Relaxed structures from a DFT study of the reaction H2(g) + Cl* → H* + HCl(g) (exchange with a surface group; the two bonds swap partners) at a surface Ge atom on Cl-covered Ge(111)

They can include metastable forms and reference structures, such as a clean host or a free molecule. Learned potentials proposed many of the starting structures, and made any amorphous part.

A slab (Cl9Ge72H11), relaxed in r2SCAN+rVV10 with the first 27 atoms held:
92
Lattice="12.0007 0 0 -6.0004 10.3929 0 0 0 30" pbc="T T F"
H 0 0 6
H 4 0 6
H 8.001 0 6
H -2 3.464 6
H 2 3.464 6
H 6 3.464 6
H -4 6.929 6
H 0 6.929 6
H 4 6.929 6
Ge 0 0 7.54
Ge 4 0 7.54
Ge 8.001 0 7.54
Ge -2 3.464 7.54
Ge 2 3.464 7.54
Ge 6 3.464 7.54
Ge -4 6.929 7.54
Ge 0 6.929 7.54
Ge 4 6.929 7.54
Ge 0 2.309 8.357
Ge 4 2.309 8.357
Ge 8.001 2.309 8.357
Ge -2 5.774 8.357
Ge 2 5.774 8.357
Ge 6 5.774 8.357
Ge -4 9.238 8.357
Ge 0 9.238 8.357
Ge 4 9.238 8.357
Ge 0.003 2.308 10.794
Ge 4.003 2.308 10.794
Ge 8.003 2.307 10.794
Ge -1.997 5.772 10.794
Ge 2.003 5.772 10.794
Ge 6.003 5.772 10.794
Ge -3.998 9.237 10.794
Ge 0.003 9.236 10.794
Ge 4.002 9.236 10.794
Ge 2.004 1.152 11.611
Ge 6.004 1.152 11.611
Ge 10.005 1.152 11.612
Ge 0.004 4.617 11.611
Ge 4.005 4.617 11.611
Ge 8.005 4.616 11.611
Ge -1.996 8.081 11.611
Ge 2.004 8.08 11.612
Ge 6.004 8.081 11.611
Ge 2.006 1.151 14.058
Ge 6.007 1.151 14.057
Ge 10.007 1.151 14.058
Ge 0.006 4.615 14.057
Ge 4.007 4.615 14.057
Ge 8.007 4.615 14.057
Ge -1.994 8.079 14.057
Ge 2.006 8.079 14.058
Ge 6.007 8.079 14.057
Ge -1.992 3.459 14.879
Ge 2.008 3.46 14.879
Ge 6.008 3.459 14.879
Ge -3.992 6.924 14.879
Ge 0.008 6.924 14.88
Ge 4.008 6.924 14.88
Ge -5.992 10.388 14.879
Ge -1.992 10.388 14.879
Ge 2.008 10.388 14.879
Ge -1.991 3.458 17.329
Ge 2.01 3.458 17.329
Ge 6.01 3.459 17.328
Ge -3.991 6.923 17.329
Ge 0.01 6.923 17.33
Ge 4.01 6.923 17.33
Ge -5.991 10.387 17.33
Ge -1.991 10.387 17.329
Ge 2.01 10.388 17.33
Ge 0.011 2.303 18.107
Ge 4.011 2.303 18.107
Ge 8.011 2.304 18.108
Ge -1.989 5.767 18.107
Ge 2.012 5.767 18.108
Ge 6.012 5.767 18.108
Ge -3.989 9.232 18.108
Ge 0.011 9.232 18.107
Ge 4.011 9.232 18.107
Cl 0.015 2.301 20.262
Cl 4.013 2.307 20.261
Cl 8.013 2.302 20.263
Cl -1.985 5.765 20.262
Cl 2.016 5.763 20.264
Cl 6.011 5.763 20.262
Cl -3.985 9.23 20.263
Cl 0.015 9.23 20.262
Cl 4.015 9.23 20.262
H 4.068 4.702 22.968
H 4.596 4.205 23.127

A slab (Cl8Ge72H10), relaxed in r2SCAN+rVV10 with the first 27 atoms held:
90
Lattice="12.0007 0 0 -6.0004 10.3929 0 0 0 30" pbc="T T F"
H 0 0 6
H 4 0 6
H 8.001 0 6
H -2 3.464 6
H 2 3.464 6
H 6 3.464 6
H -4 6.929 6
H 0 6.929 6
H 4 6.929 6
Ge 0 0 7.54
Ge 4 0 7.54
Ge 8.001 0 7.54
Ge -2 3.464 7.54
Ge 2 3.464 7.54
Ge 6 3.464 7.54
Ge -4 6.929 7.54
Ge 0 6.929 7.54
Ge 4 6.929 7.54
Ge 0 2.309 8.357
Ge 4 2.309 8.357
Ge 8.001 2.309 8.357
Ge -2 5.774 8.357
Ge 2 5.774 8.357
Ge 6 5.774 8.357
Ge -4 9.238 8.357
Ge 0 9.238 8.357
Ge 4 9.238 8.357
Ge 0.004 2.307 10.794
Ge 4.003 2.307 10.794
Ge 8.003 2.308 10.794
Ge -1.997 5.773 10.794
Ge 2.003 5.773 10.793
Ge 6.003 5.773 10.794
Ge -3.997 9.237 10.796
Ge 0.002 9.236 10.794
Ge 4.004 9.236 10.794
Ge 2.005 1.152 11.615
Ge 6.004 1.152 11.609
Ge 10.006 1.152 11.609
Ge 0.004 4.616 11.608
Ge 4.005 4.616 11.608
Ge 8.005 4.617 11.61
Ge -1.995 8.081 11.614
Ge 2.005 8.082 11.608
Ge 6.005 8.08 11.615
Ge 6.006 1.15 14.055
Ge 2.007 1.154 14.063
Ge 10.008 1.15 14.055
Ge 0.008 4.614 14.053
Ge 4.007 4.615 14.051
Ge 8.007 4.615 14.055
Ge -1.99 8.077 14.062
Ge 2.007 8.079 14.052
Ge 6.005 8.078 14.062
Ge -1.991 3.459 14.873
Ge 2.01 3.465 14.879
Ge 6.008 3.459 14.873
Ge -3.992 6.923 14.881
Ge 0.013 6.921 14.878
Ge 4.005 6.921 14.878
Ge -5.992 10.389 14.881
Ge -1.991 10.387 14.88
Ge 2.009 10.388 14.873
Ge -1.991 3.459 17.323
Ge 2.01 3.489 17.326
Ge 6.01 3.46 17.322
Ge -3.99 6.923 17.333
Ge 0.037 6.908 17.325
Ge 3.984 6.908 17.324
Ge -5.99 10.388 17.333
Ge -1.989 10.388 17.332
Ge 2.01 10.388 17.322
Ge 0.018 2.311 18.093
Ge 4.005 2.311 18.093
Ge 8.011 2.304 18.1
Ge -1.978 5.77 18.092
Ge 6.001 5.771 18.093
Ge -3.988 9.232 18.108
Ge 0.015 9.221 18.092
Ge 4.009 9.221 18.092
Ge 2.012 5.769 18.174
H 2.015 5.768 19.703
Cl 0.037 2.341 20.253
Cl 3.998 2.334 20.252
Cl 8.018 2.299 20.256
Cl -1.94 5.762 20.251
Cl 5.97 5.762 20.253
Cl -3.985 9.228 20.265
Cl 0.041 9.192 20.252
Cl 3.991 9.189 20.251
